Relaxed structures from a DFT study of Zn on Hf's site near the interface of amorphous HfO2 on amorphous InGaZn4O7

They can include metastable forms and reference structures, such as a clean host or a free molecule. Learned potentials proposed many of the starting structures, and made any amorphous part.

A periodic cell (Ga11Hf39In11O157Zn45, charge -2), relaxed in HSE06:
263
Lattice="11 0 0 0 11 0 0 0 26.5684" pbc="T T T"
O 4.396 8.641 0.118
O 2.933 6.551 0.631
O 10.959 7.188 0.622
In 1.489 2.557 0.82
O 6.793 9.007 0.883
O 9.711 9.564 0.89
Zn 0.199 10.816 1.009
Zn 7.328 7.126 1.102
O 6.15 5.571 1.335
Zn 2.82 8.437 1.335
Zn 5.893 1.818 1.376
O 5.147 0.003 1.531
O 1.355 4.516 1.457
In 7.978 10.562 1.55
O 1.819 9.985 1.67
Zn 4.386 6.078 1.911
O 10.89 1.631 1.996
Zn 3.317 0.094 2.192
Zn 10.169 7.989 2.212
O 7.828 1.462 2.309
Zn 5.554 9.196 2.447
O 2.635 1.91 2.46
O 5.434 3.212 2.624
Ga 9.323 2.382 2.747
O 8.902 4.141 2.692
Zn 6.918 4.39 2.697
O 8.431 7.262 2.793
O 4.257 7.866 2.821
Zn 1.493 5.194 3.212
O 3.474 5.476 3.618
O 7.063 9.973 3.565
Zn 1.002 1.864 3.705
In 3.748 3.242 3.726
O 0.123 6.484 3.713
O 10.282 9.157 3.949
O 3.991 10.597 4.037
In 9.046 5.713 4.13
Zn 5.792 0.24 4.386
O 1.745 3.548 4.437
Zn 8.204 8.662 4.41
O 9.979 1.878 4.485
Ga 3.719 7.148 4.491
O 7.092 4.885 4.628
O 2.22 8.335 4.648
Zn 10.151 10.94 4.726
Ga 0.426 7.932 4.803
O 1.285 0.313 5.104
O 5.001 2.085 5.052
Ga 2.744 10.041 5.189
Zn 6.358 3.368 5.484
O 8.273 7.198 5.678
O 5.066 7.408 5.693
Zn 1.003 4.655 5.926
O 10.007 4.941 5.873
Zn 9.553 3.042 6.088
Zn 6.528 6.146 6.094
O 8.928 10.443 6.136
O 2.268 6.015 6.422
O 6.035 10.856 6.376
O 0.055 7.925 6.591
Ga 1.191 1.333 6.67
O 7.766 2.419 6.738
Zn 4.668 1.282 6.771
Zn 5.366 8.997 6.779
O 0.434 2.959 6.928
O 5.37 4.52 6.893
O 3.356 9.573 6.89
Ga 7.692 0.51 6.965
In 9.458 6.56 7.335
O 2.853 1.15 7.437
Zn 10.178 9.555 7.395
Zn 3.696 5.257 7.479
O 0.163 0.249 7.744
Zn 1.904 7.535 7.65
O 7.643 5.519 7.995
In 6.59 3.649 8.422
O 6.357 8.335 8.366
O 5.268 2.002 8.492
Ga 2.674 10.427 8.481
Zn 0.661 3.875 8.723
O 10.708 5.573 8.735
O 7.723 0.244 8.767
O 9.408 8.372 8.775
O 2.628 4.099 8.895
O 3.522 6.868 8.873
O 1.485 9.037 8.85
Zn 3.338 2.315 9.218
Ga 0.272 0.894 9.474
Zn 4.652 8.331 9.49
In 6.76 6.444 9.626
O 4.207 10.222 9.606
Zn 5.737 0.537 9.653
O 10.72 2.568 9.81
In 7.717 9.327 9.824
O 2.067 0.718 9.857
O 5.386 4.865 10.019
In 10.983 8.925 10.345
O 7.394 3.092 10.381
In 3.332 5.472 10.432
O 10.149 10.849 10.42
Zn 8.269 1.315 10.464
Ga 10.299 5.911 10.472
O 8.453 6.105 10.875
O 6.074 7.957 10.868
O 4.124 2.025 11.027
O 0.542 7.098 11.101
O 6.903 10.955 11.103
Zn 5.604 3.305 11.352
O 8.955 8.859 11.499
Zn 8.44 4.246 11.613
In 3.346 10.916 11.552
O 10.437 4.531 11.699
Zn 10.771 2.606 11.777
O 1.612 9.73 11.931
O 2.314 4.532 11.992
O 3.739 6.854 12.073
O 9.092 1.563 12.308
Zn 2.079 7.899 12.283
Zn 9.452 10.591 12.299
Zn 2.759 2.615 12.367
Zn 8.338 7.389 12.572
Ga 5.176 7.907 12.612
O 4.736 9.684 12.584
O 1.039 1.756 12.912
Zn 6.383 10.748 12.974
O 5.157 3.974 13.128
Zn 0.527 5.445 13.102
O 3.729 0.855 13.447
O 6.582 7.019 13.416
O 8.165 4.063 13.512
Zn 3.493 5.1 13.489
Zn 1.093 10.758 13.73
O 6.556 1.596 13.775
O 9.618 6.643 13.849
Ga 8.287 2.245 13.892
Zn 6.48 5.064 13.948
O 1.447 7.028 13.862
O 10.235 9.909 13.921
O 7.246 9.594 14.284
O 2.941 3.124 14.35
Zn 10.834 8.072 14.427
Hf 4.8 2.198 14.644
O 10.909 4.188 14.574
Zn 4.038 10.18 14.665
O 4.547 8.166 14.76
Hf 1.111 2.604 14.925
O 2.178 9.57 14.911
O 9.384 1.525 15.185
Hf 9.276 5.219 15.294
O 3.23 5.655 15.278
Hf 8.809 10.27 15.447
O 1.052 0.766 15.542
Hf 6.55 7.847 15.548
O 7.27 5.867 15.554
Hf 2.633 7.569 15.637
O 4.761 0.69 15.999
O 5.095 3.712 16.017
O 8.499 8.328 16.144
O 8.186 3.727 16.166
O 0.697 7.859 16.24
O 7.574 0.473 16.527
O 1.776 3.285 16.715
O 10.316 9.939 16.713
Hf 1.369 10.269 16.927
Hf 3.38 4.554 16.981
O 9.783 5.998 17.013
O 5.548 6.684 17.032
O 5.913 9.182 17.007
Hf 8.737 2.086 17.218
O 3.022 8.976 17.188
Hf 6.619 4.765 17.346
Hf 10.171 7.942 17.564
Hf 5.862 0.147 17.66
O 2.973 6.462 17.663
O 1.896 0.782 18.091
O 10.223 3.528 18.069
Hf 4.551 8.043 18.173
O 10.148 1.05 18.3
O 7.2 2.872 18.255
O 4.858 4.426 18.442
Hf 0.912 2.419 18.536
O 7.714 5.804 18.683
O 0.526 9.267 18.713
O 8.807 8.726 18.95
O 7.488 0.323 18.993
O 2.333 3.984 19.036
O 4.785 9.976 18.993
O 0.045 6.683 19.149
O 5.11 1.573 19.193
Hf 9.56 5.123 19.207
Zn 1.904 6.023 19.359
Hf 9.35 10.672 19.59
O 5.666 7.466 19.825
Hf 4.116 3.469 20.081
Hf 7.13 2.035 20.248
O 8.52 3.607 20.345
O 2.848 7.644 20.347
Hf 7.66 7.786 20.318
Hf 4.348 0.107 20.545
O 0.522 2.108 20.522
Hf 1.189 8.878 20.513
O 2.394 10.473 20.621
O 8.898 1.149 20.87
O 10.658 4.637 20.919
O 8.881 6.45 20.952
O 3.28 1.847 21.051
O 5.871 3.469 21.102
O 10.85 10.411 21.055
O 3.627 5.072 21.269
O 8.314 9.573 21.315
O 6.117 0.601 21.464
Hf 9.856 2.801 21.618
Hf 4.635 7.387 21.626
Hf 1.552 0.923 21.822
O 4.701 9.486 21.826
O 10.908 7.987 22.079
O 6.673 8.034 22.168
Hf 10.18 5.887 22.425
O 1.279 5.944 22.51
O 7.844 2.601 22.734
O 5.75 5.953 22.681
Hf 6.551 10.071 22.699
O 1.651 3.141 22.914
O 1.564 9.679 22.931
Hf 9.881 9.913 22.856
O 10.835 1.129 23.032
Hf 6.457 4.109 22.962
Hf 2.784 4.688 23.051
O 10.242 3.926 23.32
O 3.494 7.362 23.318
O 8.245 5.517 23.459
Hf 1.435 7.7 23.54
O 2.567 0.915 23.648
O 4.558 3.539 23.636
O 8.251 10.917 23.581
O 8.805 8.325 23.834
Hf 7.094 7.114 24.077
O 5.692 0.651 24.259
Hf 0.408 2.546 24.525
O 6.005 8.94 24.493
Hf 7.718 1.553 24.642
O 10.931 6.755 24.641
O 10.799 9.661 24.733
Hf 4.034 1.933 24.828
Zn 9.053 4.223 24.943
O 2.464 5.71 24.871
Hf 1.846 10.481 24.877
O 7.113 3.611 24.987
O 9.474 2.128 25.211
O 5.589 6.179 25.275
O 2.167 8.503 25.296
Hf 3.897 7.208 25.407
O 2.311 2.92 25.519
Hf 9.812 8.141 25.687
O 3.62 0.07 25.793
O 10.925 4.158 25.823
O 8.182 6.994 25.925
O 0.826 0.885 26.005
Hf 5.515 10.231 26.046
O 7.207 0.471 26.345
Zn 5.848 4.447 26.253
O 5.008 2.675 26.409
Hf 1.063 5.71 26.397

A periodic cell (Ga11Hf39In11O157Zn45, charge -1, net moment 1 μB), relaxed in HSE06:
263
Lattice="11 0 0 0 11 0 0 0 26.5684" pbc="T T T"
O 4.405 8.569 0.092
O 2.95 6.469 0.596
O 10.967 7.115 0.6
In 1.46 2.521 0.874
O 6.773 8.959 0.893
O 9.711 9.495 0.871
Zn 7.344 7.104 1.149
Zn 0.173 10.772 1.087
O 6.137 5.563 1.233
Zn 5.891 1.778 1.397
Zn 2.864 8.358 1.399
O 1.302 4.487 1.473
O 1.863 9.948 1.525
O 5.134 10.962 1.51
In 7.978 10.497 1.575
Zn 4.399 6.027 1.937
O 10.87 1.578 2.013
Zn 3.307 0.055 2.208
Zn 10.189 7.923 2.222
O 7.817 1.423 2.282
O 2.629 1.867 2.477
O 5.395 3.244 2.522
Zn 5.535 9.143 2.51
O 8.898 4.12 2.638
Zn 6.914 4.379 2.645
Ga 9.3 2.357 2.758
O 8.438 7.237 2.782
O 4.225 7.806 2.842
Zn 1.487 5.181 3.221
O 3.474 5.419 3.585
O 7.059 9.941 3.556
Zn 0.992 1.857 3.736
In 3.762 3.218 3.723
O 0.124 6.51 3.662
O 10.273 9.17 3.918
O 4.011 10.578 4.033
In 9.06 5.686 4.114
Zn 5.816 0.239 4.386
O 1.749 3.538 4.426
Zn 8.233 8.68 4.448
O 9.975 1.885 4.485
O 7.1 4.889 4.559
Ga 3.625 7.047 4.586
O 2.201 8.363 4.571
Zn 10.161 10.947 4.734
Ga 0.421 7.953 4.779
O 5.058 2.086 5.006
O 1.289 0.304 5.104
Ga 2.752 10.029 5.185
Zn 6.416 3.373 5.473
O 5.081 7.409 5.65
O 8.309 7.183 5.662
Zn 1.077 4.683 5.908
O 10.076 4.96 5.851
Zn 6.553 6.16 6.04
Zn 9.604 3.06 6.1
O 8.92 10.412 6.116
O 2.417 6.104 6.207
O 6.045 10.851 6.368
O 0.116 7.94 6.583
Ga 1.22 1.342 6.665
Zn 4.711 1.315 6.745
O 7.809 2.426 6.717
Zn 5.399 8.986 6.727
O 0.492 2.988 6.92
O 5.439 4.549 6.85
O 3.308 9.478 6.893
Ga 7.71 0.516 6.956
In 9.508 6.564 7.323
O 2.894 1.106 7.4
Zn 3.758 5.298 7.393
Zn 10.21 9.576 7.373
Zn 2.03 7.679 7.531
O 0.147 0.299 7.738
O 7.72 5.518 7.991
O 6.393 8.338 8.329
O 5.305 2.046 8.449
In 6.662 3.666 8.391
Ga 2.696 10.45 8.486
Zn 0.694 3.896 8.709
O 7.745 0.286 8.764
O 2.673 4.126 8.781
O 10.743 5.59 8.756
O 3.535 6.897 8.774
O 9.418 8.4 8.754
O 1.497 9.08 8.871
Zn 3.376 2.348 9.172
Zn 4.677 8.349 9.397
Ga 0.293 0.935 9.471
In 6.816 6.469 9.589
O 4.23 10.233 9.606
Zn 5.726 0.623 9.689
O 2.093 0.774 9.842
In 7.718 9.377 9.789
O 10.784 2.619 9.855
O 5.422 4.911 9.989
In 3.365 5.489 10.318
In 10.937 8.936 10.281
O 7.44 3.137 10.396
O 10.165 10.883 10.408
Zn 8.305 1.363 10.451
Ga 10.317 5.927 10.484
O 6.091 8.01 10.822
O 8.466 6.133 10.908
O 4.22 1.982 10.954
O 0.514 7.159 11.131
O 6.927 10.998 11.104
Zn 5.632 3.343 11.295
O 8.928 8.889 11.498
In 3.375 10.945 11.527
Zn 8.45 4.282 11.666
Zn 10.859 2.683 11.808
O 10.464 4.599 11.776
O 2.465 4.472 11.897
O 3.724 6.935 11.991
O 1.642 9.846 12.01
Zn 2.056 7.976 12.225
O 9.166 1.628 12.306
Zn 9.462 10.628 12.253
Zn 2.87 2.634 12.371
Ga 5.202 7.956 12.484
Zn 8.301 7.411 12.574
O 4.722 9.726 12.677
O 1.111 1.944 13.049
Zn 6.428 10.751 12.952
O 5.155 3.947 13.089
Zn 0.333 5.631 13.209
Zn 3.575 5.253 13.284
O 3.727 1.028 13.407
O 6.494 7.037 13.435
O 8.184 4.112 13.589
O 6.633 1.578 13.783
O 1.411 7.154 13.836
Zn 1.093 10.88 13.765
Ga 8.344 2.284 13.869
O 9.591 6.713 13.904
O 10.223 10.023 13.907
Zn 6.445 5.024 14.043
O 7.234 9.59 14.291
Zn 10.803 8.204 14.418
Hf 4.891 2.212 14.615
O 3.05 3.238 14.745
O 10.926 4.317 14.713
Zn 4.024 10.22 14.692
Hf 1.151 2.737 15.039
O 4.492 8.278 14.955
O 2.128 9.69 15.008
O 3.345 5.816 15.055
O 9.352 1.583 15.236
Hf 9.271 5.312 15.414
Hf 8.777 10.338 15.42
Hf 6.508 7.878 15.536
O 1.038 0.905 15.627
O 7.287 5.933 15.587
Hf 2.553 7.633 15.615
O 5.34 3.82 15.872
O 4.78 0.716 15.986
O 0.595 7.771 16.221
O 8.47 8.387 16.172
O 8.224 3.825 16.294
O 7.563 0.499 16.558
Hf 3.468 4.558 16.601
O 10.328 9.974 16.608
O 1.748 3.478 16.895
O 5.91 9.189 17.034
Hf 1.339 10.402 16.987
O 5.542 6.659 17.06
O 9.699 6.04 17.218
Hf 8.724 2.118 17.254
O 2.861 8.973 17.289
Hf 6.6 4.796 17.388
O 2.925 6.386 17.475
Hf 10.095 8.043 17.534
Hf 5.857 0.133 17.658
Hf 4.491 8.057 18.113
O 1.909 0.897 18.167
O 10.198 3.545 18.172
O 10.112 1.048 18.32
O 7.167 2.868 18.312
O 4.723 4.313 18.284
Hf 0.904 2.514 18.664
O 0.304 9.452 18.697
O 7.611 5.821 18.86
O 7.456 0.304 19.025
O 8.729 8.704 19.003
O 4.714 9.974 18.955
Zn 1.884 5.933 19.129
O 5.015 1.543 19.156
Hf 9.499 5.147 19.282
O 0.157 6.895 19.256
O 2.237 3.974 19.444
Hf 9.342 10.658 19.583
O 5.59 7.546 19.783
Hf 4.121 3.267 19.928
O 2.826 7.616 20.187
Hf 7.128 1.981 20.3
Hf 7.585 7.691 20.332
O 8.507 3.593 20.414
Hf 1.02 8.674 20.356
Hf 4.249 0.053 20.516
O 0.479 2.002 20.602
O 2.317 10.295 20.581
O 8.895 1.101 20.916
O 10.697 4.595 20.902
O 5.787 3.37 21.043
O 8.97 6.471 20.952
O 3.198 1.734 21.09
O 10.804 10.297 21.08
O 3.881 5.087 21.329
O 6.057 0.518 21.412
O 8.189 9.473 21.393
Hf 4.443 7.562 21.503
Hf 9.866 2.765 21.657
Hf 1.483 0.703 21.824
O 4.602 9.53 21.88
O 5.073 5.585 21.992
O 10.905 7.998 22.102
O 6.488 7.83 22.212
Hf 10.26 5.854 22.392
O 1.343 5.986 22.409
O 7.658 2.497 22.701
Hf 6.503 10.019 22.685
Hf 6.426 4.041 22.929
Hf 9.804 9.886 22.867
O 10.754 1.085 23.01
O 1.491 3.28 23.005
O 1.644 9.718 23.017
Hf 2.748 4.679 23.12
O 7.737 5.555 23.16
O 10.005 4.019 23.314
O 3.472 7.353 23.296
Hf 1.424 7.731 23.534
O 4.492 3.504 23.623
O 8.185 10.865 23.593
O 2.312 1.019 23.758
O 8.809 8.273 23.854
O 5.666 0.601 24.234
Hf 7.133 7.157 24.192
O 6.005 8.914 24.499
Hf 0.457 2.389 24.557
O 10.927 6.689 24.587
Hf 7.648 1.49 24.665
O 10.798 9.588 24.712
Hf 4.007 1.896 24.839
O 2.45 5.653 24.856
O 7.178 3.607 24.976
O 5.53 6.056 25.002
Hf 1.831 10.431 24.975
Zn 9.097 4.035 25.084
O 9.465 2.025 25.153
O 2.143 8.418 25.319
Hf 3.881 7.166 25.393
O 2.344 2.878 25.607
O 3.625 0.02 25.749
Hf 9.851 8.085 25.707
O 10.96 4.048 25.806
O 8.209 6.914 25.944
O 0.786 0.841 26.043
Hf 5.511 10.188 26.075
Zn 5.866 4.412 26.213
O 7.22 0.39 26.335
O 5.101 2.595 26.331
Hf 1.074 5.636 26.408

A periodic cell (Ga11Hf39In11O157Zn45, charge -1, net moment 1 μB), relaxed in HSE06:
263
Lattice="11 0 0 0 11 0 0 0 26.5684" pbc="T T T"
O 4.363 8.602 0.128
O 10.902 7.153 0.585
In 1.531 2.543 0.724
O 2.88 6.519 0.662
O 6.755 8.983 0.9
O 9.689 9.554 0.89
Zn 0.164 10.822 1.02
Zn 7.314 7.106 1.1
Zn 5.883 1.77 1.329
O 6.133 5.552 1.328
O 1.306 4.466 1.395
Zn 2.797 8.395 1.395
O 5.13 10.961 1.54
O 1.801 9.972 1.618
In 7.949 10.535 1.554
Zn 4.383 6.076 1.928
O 10.901 1.624 1.964
Zn 3.297 0.069 2.172
Zn 10.143 7.979 2.184
O 7.838 1.429 2.314
O 2.642 1.903 2.385
Zn 5.519 9.155 2.487
O 5.463 3.164 2.588
Ga 9.334 2.359 2.724
O 8.915 4.12 2.656
Zn 6.932 4.358 2.67
O 8.421 7.234 2.781
O 4.211 7.83 2.865
Zn 1.49 5.149 3.151
O 3.467 5.414 3.583
O 7.043 9.939 3.572
Zn 1.011 1.841 3.657
In 3.766 3.207 3.678
O 0.132 6.461 3.668
O 10.26 9.139 3.933
O 3.973 10.61 4.037
In 9.069 5.682 4.102
Zn 5.788 0.24 4.362
O 1.755 3.512 4.395
Zn 8.2 8.629 4.393
O 9.99 1.865 4.466
O 7.121 4.856 4.6
Ga 3.639 7.049 4.562
O 2.192 8.329 4.603
Zn 10.149 10.928 4.71
Ga 0.41 7.914 4.767
O 5.016 2.079 5.034
O 1.278 0.294 5.09
Ga 2.732 10.013 5.172
Zn 6.384 3.349 5.467
O 8.302 7.165 5.665
O 5.068 7.373 5.671
O 10.065 4.931 5.848
Zn 1.065 4.647 5.876
Zn 6.55 6.132 6.046
Zn 9.588 3.032 6.066
O 8.947 10.427 6.139
O 2.389 6.048 6.259
O 6.039 10.841 6.363
O 0.097 7.9 6.573
Ga 1.204 1.313 6.656
O 7.795 2.401 6.728
Zn 5.396 8.975 6.709
Zn 4.682 1.281 6.752
O 0.478 2.957 6.912
O 5.422 4.518 6.877
O 3.31 9.468 6.878
Ga 7.703 0.493 6.953
In 9.506 6.529 7.314
O 2.871 1.086 7.412
Zn 3.738 5.255 7.434
Zn 10.213 9.54 7.376
Zn 2.007 7.612 7.538
O 0.172 0.252 7.754
O 7.716 5.468 7.989
O 6.395 8.306 8.302
In 6.627 3.621 8.403
O 5.285 1.995 8.472
Ga 2.685 10.406 8.471
Zn 0.696 3.846 8.711
O 10.733 5.538 8.745
O 7.729 0.24 8.764
O 2.669 4.08 8.823
O 3.528 6.836 8.819
O 9.426 8.356 8.754
O 1.491 9.024 8.851
Zn 3.363 2.3 9.214
Zn 4.677 8.3 9.372
Ga 0.301 0.877 9.49
Zn 5.756 0.538 9.647
In 6.821 6.403 9.583
O 4.243 10.192 9.56
In 7.72 9.317 9.777
O 2.105 0.707 9.858
O 10.815 2.563 9.877
O 5.421 4.852 10.003
In 10.964 8.891 10.312
O 7.416 3.091 10.388
In 3.366 5.426 10.387
O 10.17 10.833 10.433
Zn 8.276 1.323 10.468
Ga 10.319 5.859 10.478
O 6.101 7.928 10.778
O 8.471 6.071 10.898
O 4.176 1.979 11.011
O 0.509 7.086 11.147
O 6.923 10.954 11.116
Zn 5.617 3.306 11.357
O 8.927 8.828 11.47
In 3.412 10.891 11.517
Zn 8.461 4.213 11.653
Zn 10.834 2.598 11.845
O 10.469 4.524 11.76
O 2.421 4.425 11.943
O 1.658 9.717 11.89
O 3.736 6.834 12.032
Zn 2.089 7.872 12.245
O 9.113 1.597 12.315
Zn 9.324 10.58 12.251
Zn 2.834 2.546 12.442
Ga 5.206 7.892 12.439
O 4.732 9.634 12.541
Zn 8.333 7.361 12.564
Zn 6.291 10.814 12.98
O 1.041 1.71 13.093
O 5.172 3.98 13.144
Zn 0.359 5.616 13.177
O 3.871 0.872 13.438
O 6.523 7.06 13.42
Zn 3.467 5.1 13.466
Zn 1.034 10.73 13.51
O 8.186 4.096 13.566
O 6.597 1.636 13.825
Ga 8.331 2.275 13.924
O 9.626 6.672 13.882
O 1.414 7.159 13.895
O 10.194 9.99 13.875
Zn 6.47 5.074 14.005
O 7.217 9.654 14.252
O 2.952 3.094 14.419
Zn 10.775 8.177 14.477
O 10.92 4.253 14.617
Hf 4.858 2.294 14.703
Zn 3.972 10.299 14.784
O 4.441 8.334 14.917
Hf 1.1 2.705 15.024
O 2.015 9.94 14.984
O 9.45 1.567 15.208
O 3.251 5.734 15.228
Hf 9.261 5.24 15.37
Hf 8.757 10.402 15.396
Hf 6.553 7.925 15.5
O 7.308 5.927 15.551
Hf 2.624 7.627 15.654
O 5.16 3.84 16.046
O 4.734 0.813 16.077
O 8.485 8.395 16.084
O 8.194 3.763 16.265
O 0.678 8.035 16.28
O 1.027 1.258 16.389
O 7.527 0.613 16.484
O 10.246 10.049 16.626
O 1.749 3.643 16.713
O 5.954 9.287 16.948
Hf 3.413 4.758 17.044
O 5.648 6.753 17.036
Hf 1.287 10.27 16.956
O 9.806 6.061 17.077
O 2.991 9.115 17.202
Hf 8.685 2.111 17.38
Hf 6.634 4.847 17.419
O 3.064 6.667 17.541
Hf 10.066 8.066 17.55
Hf 5.876 0.238 17.678
Hf 4.6 8.134 18.07
O 10.242 3.591 18.152
O 2.149 0.716 18.257
O 10.179 1.087 18.329
Hf 0.926 2.463 18.342
O 7.266 3.087 18.445
O 4.87 4.514 18.497
O 0.346 9.453 18.667
O 7.739 5.989 18.778
O 7.601 0.596 18.932
O 8.66 8.842 18.904
O 4.884 9.995 18.979
O 2.373 3.885 19.064
O 5.089 1.599 19.189
Hf 9.615 5.268 19.235
O 10.901 7.016 19.253
Hf 9.384 10.708 19.612
O 5.557 7.51 19.813
Hf 4.133 3.332 20.051
Hf 7.617 7.737 20.262
O 0.682 2.001 20.375
Hf 7.229 2.134 20.432
Hf 1.009 8.636 20.376
Hf 4.346 0.046 20.544
O 8.692 3.719 20.504
Zn 1.788 5.476 20.474
O 2.387 10.302 20.523
O 2.639 7.444 20.696
O 10.912 4.779 20.809
O 9.024 1.22 20.922
O 8.884 6.459 21.021
O 10.866 10.299 21.045
O 3.315 1.719 21.125
O 5.862 3.551 21.089
O 8.319 9.591 21.304
O 6.165 0.54 21.384
O 3.439 4.784 21.401
Hf 10.186 2.817 21.489
Hf 4.6 7.432 21.665
Hf 1.57 0.728 21.783
O 4.684 9.492 21.865
O 10.935 7.905 22.073
O 6.676 8.026 22.131
Hf 10.111 5.907 22.532
O 1.283 5.805 22.597
O 5.684 5.969 22.645
O 7.559 2.49 22.716
Hf 6.59 10.049 22.662
O 1.421 3.007 22.762
Hf 9.883 9.895 22.855
O 10.813 1.034 22.967
Hf 6.391 4.121 23.001
O 1.513 9.671 22.978
O 10.142 3.894 23.227
Hf 2.682 4.41 23.235
O 3.554 7.441 23.407
O 8.19 5.487 23.505
Hf 1.513 7.649 23.475
O 4.528 3.455 23.64
O 8.242 10.875 23.601
O 2.528 0.854 23.653
O 8.834 8.253 23.772
Hf 7.061 7.12 24.075
O 5.66 0.601 24.241
Hf 0.316 2.445 24.477
O 6.051 8.933 24.494
Hf 7.64 1.525 24.605
O 10.912 6.743 24.571
Hf 4.033 1.812 24.809
O 10.726 9.725 24.781
Zn 9.01 4.175 24.945
O 2.45 5.687 24.883
Hf 1.801 10.418 24.904
O 7.081 3.579 25.019
O 9.421 2.089 25.157
O 2.275 2.972 25.299
O 5.566 6.13 25.255
O 2.08 8.432 25.302
Hf 3.87 7.156 25.449
O 10.891 4.141 25.729
Hf 9.805 8.134 25.657
O 3.595 0.015 25.806
O 8.143 7.044 25.91
O 0.831 0.919 25.999
Hf 5.503 10.171 26.064
Zn 5.802 4.404 26.276
O 7.143 0.477 26.357
O 4.908 2.645 26.404
Hf 1.017 5.69 26.367
